Relaxed structures from a DFT study of these cases:
- H2O adsorbed on a full inhibitor layer of butylamine (bound by BuNH2 → C4H10N* + ½ H2; 2.5 per nm²) on bare Ru(0001)
- the reaction C4H10N* + H2O → BuNH2 + OH* at a full inhibitor layer of butylamine (bound by BuNH2 → C4H10N* + ½ H2; 2.5 per nm²) on bare Ru(0001)

They can include metastable forms and reference structures, such as a clean host or a free molecule. Learned potentials proposed many of the starting structures, and made any amorphous part.

A slab (C16H40N4Ru100), relaxed in r2SCAN+rVV10 with the first 50 atoms held:
160
Lattice="13.485 0 0 -6.7425 11.6784 0 0 0 27.5" pbc="T T F"
Ru 0 1.557 6
Ru 2.697 1.557 6
Ru 5.394 1.557 6
Ru 8.091 1.557 6
Ru 10.788 1.557 6
Ru -1.349 3.893 6
Ru 1.348 3.893 6
Ru 4.045 3.893 6
Ru 6.742 3.893 6
Ru 9.439 3.893 6
Ru -2.697 6.229 6
Ru 0 6.229 6
Ru 2.697 6.229 6
Ru 5.394 6.229 6
Ru 8.091 6.229 6
Ru -4.046 8.564 6
Ru -1.349 8.564 6
Ru 1.348 8.564 6
Ru 4.045 8.564 6
Ru 6.742 8.564 6
Ru -5.394 10.9 6
Ru -2.697 10.9 6
Ru 0 10.9 6
Ru 2.697 10.9 6
Ru 5.394 10.9 6
Ru 1.348 0.779 8.126
Ru 4.045 0.779 8.126
Ru 6.742 0.779 8.126
Ru 9.439 0.779 8.126
Ru 12.136 0.779 8.126
Ru 0 3.114 8.126
Ru 2.697 3.114 8.126
Ru 5.394 3.114 8.126
Ru 8.091 3.114 8.126
Ru 10.788 3.114 8.126
Ru -1.349 5.45 8.126
Ru 1.348 5.45 8.126
Ru 4.045 5.45 8.126
Ru 6.742 5.45 8.126
Ru 9.439 5.45 8.126
Ru -2.697 7.786 8.126
Ru 0 7.786 8.126
Ru 2.697 7.786 8.126
Ru 5.394 7.786 8.126
Ru 8.091 7.786 8.126
Ru -4.046 10.121 8.126
Ru -1.349 10.121 8.126
Ru 1.348 10.121 8.126
Ru 4.045 10.121 8.126
Ru 6.742 10.121 8.126
Ru 10.787 1.551 10.243
Ru -1.345 3.891 10.238
Ru 6.747 3.901 10.231
Ru 5.395 6.23 10.243
Ru 8.088 6.22 10.249
Ru -4.049 8.565 10.246
Ru 1.356 8.557 10.243
Ru -5.393 10.901 10.248
Ru -2.7 10.902 10.219
Ru -0.007 1.554 10.255
Ru 2.702 1.556 10.256
Ru 5.39 1.551 10.257
Ru 8.092 1.556 10.263
Ru 1.345 3.883 10.253
Ru 4.044 3.897 10.252
Ru 9.436 3.896 10.255
Ru -2.689 6.223 10.253
Ru 0.003 6.218 10.257
Ru 2.694 6.239 10.255
Ru -1.358 8.573 10.253
Ru 4.042 8.565 10.251
Ru 6.746 8.558 10.262
Ru -0.015 10.902 10.258
Ru 2.696 10.898 10.257
Ru 5.393 10.914 10.254
Ru 1.359 0.776 12.337
Ru 4.042 0.782 12.292
Ru 6.739 0.799 12.343
Ru 9.46 0.788 12.291
Ru -0.017 3.135 12.294
Ru 2.73 3.096 12.284
Ru 5.363 3.124 12.284
Ru 8.109 3.104 12.282
Ru 10.801 3.108 12.291
Ru -1.336 5.437 12.294
Ru 4.061 5.423 12.281
Ru 9.464 5.459 12.344
Ru -2.696 7.799 12.279
Ru -0.035 7.751 12.269
Ru 5.406 7.799 12.287
Ru 8.094 7.813 12.292
Ru -4.027 10.099 12.29
Ru 1.332 10.129 12.308
Ru 4.056 10.116 12.293
Ru 6.754 10.086 12.282
Ru 12.128 0.781 12.385
Ru 1.368 5.428 12.36
Ru 6.752 5.438 12.378
Ru 2.723 7.79 12.366
Ru -1.319 10.1 12.373
C -0.413 9.989 14.338
H 0.729 9.967 14.258
C 12.28 0.563 14.547
N 1.25 0.713 14.517
N 6.799 0.712 14.524
C 6.927 5.38 14.541
N 1.582 5.51 14.543
N 9.379 5.604 14.522
C 2.639 7.726 14.532
H -0.516 7.842 14.635
H 5.476 8.045 14.612
H 7.791 0.641 14.746
H 10.862 2.96 14.667
H 7.724 3.361 14.693
H 8.06 7.217 14.681
H 1.61 8.056 14.703
H 5.701 11.157 14.679
H 10.149 0.502 14.833
H 2.077 1.202 14.849
H 5.97 3.495 14.763
H 1.653 4.541 14.84
H 3.635 5.796 14.769
H -3.307 6.162 14.809
H -2.87 8.635 14.817
H 3.52 9.671 14.818
H -5.383 11.409 14.763
H 6.472 1.599 14.891
H -0.002 2.332 14.893
H 9.524 4.669 14.894
H 0.698 5.87 14.896
H 6.026 5.892 14.891
C 8.116 6.176 15.038
C 0.017 1.256 15.118
C 6.899 3.969 15.123
C 2.708 6.312 15.071
C -0.676 11.266 15.126
H -1.74 11.519 15.1
C -0.739 8.764 15.202
C 3.522 8.693 15.326
C 11.027 0.912 15.359
C 10.812 2.396 15.615
C 4.953 8.25 15.563
C -2.183 8.677 15.675
H 9.833 2.581 16.07
H 8.162 6.225 16.14
H -0.074 8.751 16.082
H 5.533 9.027 16.069
H 0.064 1.146 16.218
H 2.681 6.298 16.177
H 5.006 7.342 16.17
H -0.376 11.149 16.183
H 11.062 0.394 16.332
H 11.575 2.816 16.276
H -2.335 7.79 16.297
H 3.057 8.877 16.311
H -2.469 9.547 16.272
C 6.948 3.875 16.651
H 6.811 2.844 16.993
H 7.901 4.224 17.056
H 6.157 4.483 17.097

A slab (C16H42N4ORu100), relaxed in r2SCAN+rVV10 with the first 50 atoms held:
163
Lattice="13.485 0 0 -6.7425 11.6784 0 0 0 27.5" pbc="T T F"
Ru 0 1.557 6
Ru 2.697 1.557 6
Ru 5.394 1.557 6
Ru 8.091 1.557 6
Ru 10.788 1.557 6
Ru -1.349 3.893 6
Ru 1.348 3.893 6
Ru 4.045 3.893 6
Ru 6.742 3.893 6
Ru 9.439 3.893 6
Ru -2.697 6.229 6
Ru 0 6.229 6
Ru 2.697 6.229 6
Ru 5.394 6.229 6
Ru 8.091 6.229 6
Ru -4.046 8.564 6
Ru -1.349 8.564 6
Ru 1.348 8.564 6
Ru 4.045 8.564 6
Ru 6.742 8.564 6
Ru -5.394 10.9 6
Ru -2.697 10.9 6
Ru 0 10.9 6
Ru 2.697 10.9 6
Ru 5.394 10.9 6
Ru 1.348 0.779 8.126
Ru 4.045 0.779 8.126
Ru 6.742 0.779 8.126
Ru 9.439 0.779 8.126
Ru 12.136 0.779 8.126
Ru 0 3.114 8.126
Ru 2.697 3.114 8.126
Ru 5.394 3.114 8.126
Ru 8.091 3.114 8.126
Ru 10.788 3.114 8.126
Ru -1.349 5.45 8.126
Ru 1.348 5.45 8.126
Ru 4.045 5.45 8.126
Ru 6.742 5.45 8.126
Ru 9.439 5.45 8.126
Ru -2.697 7.786 8.126
Ru 0 7.786 8.126
Ru 2.697 7.786 8.126
Ru 5.394 7.786 8.126
Ru 8.091 7.786 8.126
Ru -4.046 10.121 8.126
Ru -1.349 10.121 8.126
Ru 1.348 10.121 8.126
Ru 4.045 10.121 8.126
Ru 6.742 10.121 8.126
Ru 10.789 1.554 10.242
Ru -1.345 3.893 10.237
Ru 1.339 3.886 10.246
Ru 6.749 3.898 10.231
Ru 5.393 6.231 10.245
Ru 8.088 6.223 10.249
Ru 1.357 8.559 10.237
Ru 4.044 8.564 10.246
Ru -2.695 10.901 10.235
Ru 2.696 10.903 10.241
Ru -0.006 1.552 10.257
Ru 2.701 1.553 10.259
Ru 5.394 1.552 10.259
Ru 8.091 1.56 10.261
Ru 4.044 3.898 10.25
Ru 9.433 3.898 10.256
Ru -2.692 6.225 10.258
Ru 0.003 6.224 10.256
Ru 2.694 6.237 10.255
Ru -4.047 8.561 10.25
Ru -1.353 8.571 10.253
Ru 6.745 8.56 10.26
Ru -5.396 10.905 10.251
Ru -0.012 10.899 10.258
Ru 5.395 10.915 10.25
Ru 4.043 0.801 12.293
Ru 6.751 0.772 12.349
Ru 9.449 0.783 12.29
Ru -0.019 3.135 12.291
Ru 2.723 3.107 12.271
Ru 5.365 3.127 12.288
Ru 8.106 3.1 12.281
Ru 10.798 3.116 12.289
Ru -1.339 5.448 12.294
Ru 4.059 5.423 12.284
Ru -2.675 7.785 12.288
Ru -0.02 7.779 12.276
Ru 5.4 7.803 12.287
Ru 8.081 7.81 12.292
Ru -4.047 10.096 12.293
Ru 1.377 10.123 12.272
Ru 4.041 10.12 12.287
Ru 6.744 10.083 12.283
Ru 1.355 0.785 12.352
Ru 12.12 0.783 12.377
Ru 1.359 5.43 12.359
Ru 6.745 5.44 12.376
Ru 9.451 5.459 12.351
Ru 2.698 7.8 12.373
Ru -1.361 10.116 12.376
N 6.753 0.631 14.526
C 12.246 0.609 14.541
N 1.219 0.77 14.53
C 6.865 5.417 14.545
N 1.51 5.48 14.54
N 9.332 5.591 14.531
C 2.446 7.76 14.533
C -1.112 10.124 14.536
H 10.829 3.008 14.645
H -3.941 9.928 14.624
H 3.542 2.962 14.652
H 5.907 3.512 14.692
H 8.037 7.222 14.696
H 1.389 8.055 14.667
H 5.258 8.16 14.676
H -0.089 9.726 14.666
H 5.678 11.207 14.689
H 7.645 0.201 14.767
H 10.109 0.552 14.817
H -0.042 2.397 14.841
H 3.527 5.896 14.828
H -3.347 6.134 14.83
H -5.44 11.472 14.805
H 4.72 0.39 14.881
H 2.021 1.265 14.919
H 6.768 1.575 14.898
H 7.647 3.421 14.873
H 1.654 4.528 14.875
H 9.461 4.651 14.897
H 0.595 5.789 14.859
H 5.98 5.979 14.863
H -2.089 8.236 14.875
H 3.261 9.732 14.854
C 8.075 6.179 15.048
C -0.025 1.325 15.095
C 2.561 6.356 15.091
C -1.094 11.527 15.111
C 6.766 4.024 15.163
C 10.988 0.96 15.342
C 3.277 8.752 15.356
C -2.032 9.221 15.365
O 3.115 2.923 15.541
C 10.775 2.445 15.594
C 4.718 8.345 15.619
C -3.437 9.755 15.592
H 9.795 2.632 16.045
H -4.055 9.041 16.142
H 5.264 9.136 16.141
H -3.434 10.698 16.145
H 0.016 1.256 16.199
H 3.815 3.173 16.155
H 8.122 6.219 16.15
H 2.496 6.355 16.196
H 4.785 7.437 16.224
H -0.988 11.507 16.213
H 11.019 0.446 16.318
H 11.537 2.866 16.255
H 2.786 8.908 16.331
H -1.57 9.044 16.351
C 6.584 3.987 16.684
H 6.416 2.967 17.046
H 5.725 4.599 16.979
H 7.455 4.377 17.215

A slab (C16H42N4ORu100), relaxed in r2SCAN+rVV10 with the first 50 atoms held:
163
Lattice="13.485 0 0 -6.7425 11.6784 0 0 0 27.5" pbc="T T F"
Ru 0 1.557 6
Ru 2.697 1.557 6
Ru 5.394 1.557 6
Ru 8.091 1.557 6
Ru 10.788 1.557 6
Ru -1.349 3.893 6
Ru 1.348 3.893 6
Ru 4.045 3.893 6
Ru 6.742 3.893 6
Ru 9.439 3.893 6
Ru -2.697 6.229 6
Ru 0 6.229 6
Ru 2.697 6.229 6
Ru 5.394 6.229 6
Ru 8.091 6.229 6
Ru -4.046 8.564 6
Ru -1.349 8.564 6
Ru 1.348 8.564 6
Ru 4.045 8.564 6
Ru 6.742 8.564 6
Ru -5.394 10.9 6
Ru -2.697 10.9 6
Ru 0 10.9 6
Ru 2.697 10.9 6
Ru 5.394 10.9 6
Ru 1.348 0.779 8.126
Ru 4.045 0.779 8.126
Ru 6.742 0.779 8.126
Ru 9.439 0.779 8.126
Ru 12.136 0.779 8.126
Ru 0 3.114 8.126
Ru 2.697 3.114 8.126
Ru 5.394 3.114 8.126
Ru 8.091 3.114 8.126
Ru 10.788 3.114 8.126
Ru -1.349 5.45 8.126
Ru 1.348 5.45 8.126
Ru 4.045 5.45 8.126
Ru 6.742 5.45 8.126
Ru 9.439 5.45 8.126
Ru -2.697 7.786 8.126
Ru 0 7.786 8.126
Ru 2.697 7.786 8.126
Ru 5.394 7.786 8.126
Ru 8.091 7.786 8.126
Ru -4.046 10.121 8.126
Ru -1.349 10.121 8.126
Ru 1.348 10.121 8.126
Ru 4.045 10.121 8.126
Ru 6.742 10.121 8.126
Ru 10.789 1.553 10.242
Ru -1.346 3.894 10.237
Ru 6.747 3.9 10.234
Ru 5.393 6.232 10.245
Ru 8.088 6.221 10.248
Ru -4.049 8.563 10.249
Ru 1.359 8.558 10.236
Ru 4.045 8.563 10.247
Ru -2.696 10.9 10.229
Ru 2.698 10.904 10.241
Ru 5.392 10.915 10.247
Ru -0.006 1.551 10.255
Ru 2.701 1.555 10.261
Ru 5.395 1.552 10.258
Ru 8.092 1.56 10.263
Ru 1.343 3.883 10.251
Ru 4.043 3.897 10.253
Ru 9.433 3.897 10.258
Ru -2.693 6.225 10.261
Ru 0.002 6.224 10.254
Ru 2.696 6.236 10.255
Ru -1.351 8.57 10.252
Ru 6.746 8.558 10.264
Ru -5.392 10.903 10.251
Ru -0.01 10.9 10.255
Ru 4.039 0.792 12.293
Ru 6.747 0.766 12.348
Ru 9.45 0.779 12.292
Ru -0.02 3.135 12.291
Ru 2.727 3.107 12.283
Ru 5.362 3.126 12.287
Ru 8.103 3.1 12.284
Ru 10.801 3.113 12.289
Ru -1.338 5.447 12.293
Ru 1.356 5.433 12.35
Ru 4.059 5.424 12.286
Ru 9.453 5.456 12.349
Ru -2.681 7.791 12.292
Ru -0.017 7.778 12.272
Ru 5.402 7.801 12.292
Ru 8.083 7.814 12.298
Ru -4.052 10.104 12.288
Ru 1.378 10.122 12.269
Ru 4.042 10.12 12.29
Ru 6.748 10.088 12.281
Ru 1.354 0.781 12.352
Ru 12.123 0.782 12.378
Ru 6.745 5.438 12.379
Ru 2.697 7.798 12.37
Ru -1.347 10.114 12.358
N 6.718 0.598 14.523
C 12.266 0.624 14.541
N 1.235 0.834 14.526
C 6.89 5.363 14.545
N 1.442 5.526 14.532
N 9.35 5.558 14.529
C 2.436 7.771 14.529
C -1.138 10.079 14.516
H 10.817 2.998 14.632
H -2.285 8.265 14.646
H 7.672 3.343 14.707
H 5.916 3.472 14.742
H 8.041 7.174 14.694
H 1.388 8.097 14.659
H 5.244 8.054 14.657
H 7.771 9.426 14.728
H -0.151 9.629 14.734
H 5.72 11.231 14.702
H 7.61 0.171 14.769
H 10.131 0.532 14.822
H 2.03 1.395 14.82
H -0.069 2.442 14.82
H 0.527 5.873 14.816
H -3.329 6.099 14.831
H 3.314 9.718 14.833
H 4.676 0.322 14.85
H 6.724 1.536 14.911
H 1.516 4.567 14.856
H 9.481 4.616 14.887
H 3.466 5.883 14.856
H 5.998 5.894 14.893
H -5.37 11.569 14.898
C -0.019 1.373 15.087
C 6.837 3.949 15.121
C 8.091 6.135 15.051
C 2.51 6.369 15.101
H -3.17 9.716 15.071
C -1.127 11.48 15.096
C -2.198 9.221 15.197
C 11.003 0.959 15.343
C 3.299 8.742 15.342
C 10.763 2.441 15.585
C 4.723 8.285 15.604
O 7.808 9.77 15.648
H 9.777 2.615 16.026
H -4.938 9.293 16.04
H 5.315 9.059 16.095
H 0.021 1.308 16.19
H 11.513 2.879 16.249
H 8.135 6.176 16.153
H 2.423 6.381 16.204
H 4.759 7.385 16.223
H -1.026 11.475 16.194
H 11.046 0.45 16.32
H 2.815 8.924 16.317
C 6.851 3.851 16.649
C -1.942 8.894 16.67
H -0.968 8.41 16.792
H 6.691 2.823 16.987
H 7.8 4.186 17.075
H 6.058 4.47 17.078
H -2.701 8.211 17.065
H -1.949 9.786 17.3

A slab (C16H40N4Ru100), relaxed in r2SCAN+rVV10 with the first 50 atoms held:
160
Lattice="13.485 0 0 -6.7425 11.6784 0 0 0 27.5" pbc="T T F"
Ru 0 1.557 6
Ru 2.697 1.557 6
Ru 5.394 1.557 6
Ru 8.091 1.557 6
Ru 10.788 1.557 6
Ru -1.349 3.893 6
Ru 1.348 3.893 6
Ru 4.045 3.893 6
Ru 6.742 3.893 6
Ru 9.439 3.893 6
Ru -2.697 6.229 6
Ru 0 6.229 6
Ru 2.697 6.229 6
Ru 5.394 6.229 6
Ru 8.091 6.229 6
Ru -4.046 8.564 6
Ru -1.349 8.564 6
Ru 1.348 8.564 6
Ru 4.045 8.564 6
Ru 6.742 8.564 6
Ru -5.394 10.9 6
Ru -2.697 10.9 6
Ru 0 10.9 6
Ru 2.697 10.9 6
Ru 5.394 10.9 6
Ru 1.348 0.779 8.126
Ru 4.045 0.779 8.126
Ru 6.742 0.779 8.126
Ru 9.439 0.779 8.126
Ru 12.136 0.779 8.126
Ru 0 3.114 8.126
Ru 2.697 3.114 8.126
Ru 5.394 3.114 8.126
Ru 8.091 3.114 8.126
Ru 10.788 3.114 8.126
Ru -1.349 5.45 8.126
Ru 1.348 5.45 8.126
Ru 4.045 5.45 8.126
Ru 6.742 5.45 8.126
Ru 9.439 5.45 8.126
Ru -2.697 7.786 8.126
Ru 0 7.786 8.126
Ru 2.697 7.786 8.126
Ru 5.394 7.786 8.126
Ru 8.091 7.786 8.126
Ru -4.046 10.121 8.126
Ru -1.349 10.121 8.126
Ru 1.348 10.121 8.126
Ru 4.045 10.121 8.126
Ru 6.742 10.121 8.126
Ru 10.789 1.554 10.242
Ru -1.345 3.892 10.236
Ru 6.747 3.899 10.234
Ru 5.392 6.231 10.244
Ru 8.087 6.222 10.249
Ru -4.048 8.561 10.249
Ru 1.357 8.56 10.236
Ru 4.044 8.564 10.246
Ru -5.396 10.903 10.249
Ru -2.695 10.902 10.233
Ru 2.696 10.903 10.241
Ru -0.006 1.554 10.256
Ru 2.701 1.556 10.26
Ru 5.394 1.551 10.259
Ru 8.092 1.56 10.263
Ru 1.343 3.884 10.252
Ru 4.042 3.898 10.252
Ru 9.434 3.897 10.257
Ru -2.693 6.225 10.256
Ru 0.003 6.224 10.254
Ru 2.696 6.237 10.255
Ru -1.353 8.572 10.251
Ru 6.745 8.56 10.26
Ru -0.013 10.899 10.258
Ru 5.395 10.915 10.25
Ru 1.352 0.783 12.342
Ru 4.042 0.801 12.293
Ru 6.751 0.77 12.349
Ru 9.451 0.78 12.29
Ru -0.017 3.136 12.293
Ru 2.724 3.106 12.286
Ru 5.362 3.126 12.286
Ru 8.105 3.102 12.285
Ru 10.802 3.115 12.29
Ru -1.339 5.448 12.293
Ru 4.058 5.423 12.285
Ru 9.455 5.46 12.349
Ru -2.674 7.786 12.285
Ru -0.022 7.78 12.272
Ru 5.4 7.801 12.288
Ru 8.082 7.809 12.292
Ru -4.047 10.096 12.292
Ru 1.377 10.122 12.272
Ru 4.042 10.121 12.288
Ru 6.745 10.083 12.282
Ru 12.122 0.783 12.38
Ru 1.356 5.438 12.351
Ru 6.745 5.44 12.376
Ru 2.701 7.802 12.373
Ru -1.362 10.117 12.377
N 6.758 0.631 14.525
C 12.255 0.598 14.545
N 1.224 0.757 14.522
C 6.894 5.39 14.541
N 1.462 5.537 14.534
N 9.35 5.608 14.527
C 2.474 7.775 14.536
C -1.104 10.122 14.536
H 10.839 2.997 14.643
H -3.929 9.908 14.638
H 7.702 3.381 14.709
H 8.03 7.224 14.67
H 1.43 8.109 14.677
H 5.296 8.073 14.654
H -0.078 9.727 14.66
H 5.684 11.196 14.691
H 7.651 0.204 14.763
H 10.121 0.54 14.826
H 5.945 3.49 14.761
H 0.553 5.89 14.827
H 3.492 5.876 14.844
H -3.335 6.165 14.818
H 3.356 9.719 14.842
H -5.414 11.463 14.804
H 4.728 0.385 14.885
H 2.045 1.256 14.853
H 6.769 1.574 14.898
H -0.036 2.381 14.855
H 1.533 4.576 14.853
H 9.49 4.674 14.904
H 5.994 5.908 14.887
H -2.065 8.228 14.881
C 8.085 6.185 15.036
C -0.014 1.309 15.105
C 6.864 3.98 15.127
C 2.542 6.37 15.1
C -1.084 11.524 15.114
C 10.999 0.952 15.349
C 3.344 8.741 15.348
C -2.014 9.213 15.37
C 10.782 2.438 15.594
C 4.773 8.287 15.601
C -3.422 9.735 15.603
H 9.8 2.624 16.04
H 8.128 6.242 16.137
H 5.352 9.064 16.108
H 0.03 1.226 16.208
H 2.464 6.374 16.204
H 4.814 7.383 16.214
H -4.033 9.014 16.153
H -3.423 10.674 16.163
H -0.975 11.503 16.215
H 11.031 0.442 16.327
H 11.54 2.863 16.257
H 2.867 8.919 16.327
H -1.547 9.04 16.355
C 6.897 3.892 16.657
H 6.751 2.864 17.002
H 7.845 4.241 17.071
H 6.101 4.504 17.09

A slab (C16H40N4Ru100), relaxed in r2SCAN+rVV10 with the first 50 atoms held:
160
Lattice="13.485 0 0 -6.7425 11.6784 0 0 0 27.5" pbc="T T F"
Ru 0 1.557 6
Ru 2.697 1.557 6
Ru 5.394 1.557 6
Ru 8.091 1.557 6
Ru 10.788 1.557 6
Ru -1.349 3.893 6
Ru 1.348 3.893 6
Ru 4.045 3.893 6
Ru 6.742 3.893 6
Ru 9.439 3.893 6
Ru -2.697 6.229 6
Ru 0 6.229 6
Ru 2.697 6.229 6
Ru 5.394 6.229 6
Ru 8.091 6.229 6
Ru -4.046 8.564 6
Ru -1.349 8.564 6
Ru 1.348 8.564 6
Ru 4.045 8.564 6
Ru 6.742 8.564 6
Ru -5.394 10.9 6
Ru -2.697 10.9 6
Ru 0 10.9 6
Ru 2.697 10.9 6
Ru 5.394 10.9 6
Ru 1.348 0.779 8.126
Ru 4.045 0.779 8.126
Ru 6.742 0.779 8.126
Ru 9.439 0.779 8.126
Ru 12.136 0.779 8.126
Ru 0 3.114 8.126
Ru 2.697 3.114 8.126
Ru 5.394 3.114 8.126
Ru 8.091 3.114 8.126
Ru 10.788 3.114 8.126
Ru -1.349 5.45 8.126
Ru 1.348 5.45 8.126
Ru 4.045 5.45 8.126
Ru 6.742 5.45 8.126
Ru 9.439 5.45 8.126
Ru -2.697 7.786 8.126
Ru 0 7.786 8.126
Ru 2.697 7.786 8.126
Ru 5.394 7.786 8.126
Ru 8.091 7.786 8.126
Ru -4.046 10.121 8.126
Ru -1.349 10.121 8.126
Ru 1.348 10.121 8.126
Ru 4.045 10.121 8.126
Ru 6.742 10.121 8.126
Ru 10.79 1.554 10.243
Ru -1.345 3.891 10.237
Ru 6.748 3.899 10.233
Ru 5.395 6.23 10.244
Ru 8.089 6.221 10.25
Ru -4.046 8.561 10.249
Ru -1.354 8.573 10.249
Ru 1.351 8.561 10.229
Ru 4.042 8.562 10.247
Ru -2.695 10.903 10.233
Ru 2.695 10.902 10.245
Ru -0.006 1.554 10.257
Ru 2.702 1.557 10.26
Ru 5.395 1.552 10.259
Ru 8.093 1.559 10.264
Ru 1.343 3.885 10.252
Ru 4.043 3.896 10.252
Ru 9.435 3.897 10.257
Ru -2.692 6.225 10.258
Ru 0.003 6.225 10.255
Ru 2.694 6.236 10.25
Ru 6.744 8.56 10.261
Ru -5.396 10.902 10.251
Ru -0.013 10.899 10.259
Ru 5.396 10.916 10.254
Ru 1.355 0.783 12.342
Ru 4.043 0.801 12.294
Ru 6.753 0.772 12.348
Ru 9.45 0.783 12.291
Ru -0.016 3.139 12.295
Ru 2.724 3.107 12.285
Ru 5.367 3.125 12.286
Ru 8.105 3.103 12.283
Ru 10.802 3.112 12.291
Ru -1.335 5.448 12.294
Ru 4.059 5.424 12.282
Ru 9.457 5.458 12.347
Ru -2.669 7.788 12.286
Ru -0.023 7.778 12.27
Ru 5.409 7.796 12.28
Ru 8.084 7.808 12.295
Ru -4.044 10.096 12.291
Ru 1.375 10.117 12.274
Ru 4.042 10.117 12.293
Ru 6.749 10.083 12.283
Ru 12.126 0.784 12.385
Ru 1.359 5.444 12.354
Ru 6.746 5.445 12.38
Ru 2.706 7.797 12.357
Ru -1.36 10.117 12.379
N 6.763 0.642 14.526
C 12.277 0.586 14.549
N 1.242 0.768 14.522
N 1.515 5.609 14.529
N 9.355 5.598 14.525
C 2.721 7.761 14.524
C -1.082 10.12 14.534
H 10.807 2.954 14.646
C 6.891 5.448 14.55
H 3.891 9.558 14.642
H -0.052 9.726 14.645
H 3.587 5.785 14.734
H 8.081 7.25 14.657
H -3.909 9.876 14.652
H 5.724 11.186 14.693
H 7.665 0.232 14.763
H 2.059 1.28 14.844
H 7.647 3.429 14.76
H 5.896 3.571 14.791
H -3.313 6.128 14.819
H 0.656 6.067 14.826
H 4.842 8.093 14.813
H 1.787 8.256 14.843
H -5.382 11.478 14.811
H 4.741 0.374 14.903
H 10.148 0.482 14.853
H 6.759 1.588 14.894
H -0.031 2.382 14.856
H 1.489 4.658 14.887
H 9.464 4.659 14.9
H 6.01 6.008 14.891
H -2.027 8.22 14.889
C 8.108 6.213 15.031
C 0.001 1.311 15.106
C 2.687 6.342 15.054
C 3.884 8.555 15.109
C -1.065 11.519 15.119
C 6.818 4.049 15.162
C 11.021 0.919 15.363
C -1.98 9.206 15.375
C 10.775 2.402 15.601
C -3.392 9.718 15.615
H 9.795 2.572 16.058
H 8.156 6.28 16.132
H 0.047 1.229 16.209
H 2.664 6.308 16.156
H -3.99 8.997 16.178
H -3.398 10.663 16.165
H -0.944 11.492 16.219
H 11.076 0.418 16.345
H 11.533 2.847 16.252
H -1.507 9.04 16.357
C 3.864 8.752 16.627
C 6.832 3.986 16.692
H 2.918 9.199 16.945
H 4.673 9.417 16.941
H 6.661 2.967 17.05
H 7.785 4.32 17.111
H 6.046 4.622 17.108
H 3.987 7.809 17.164
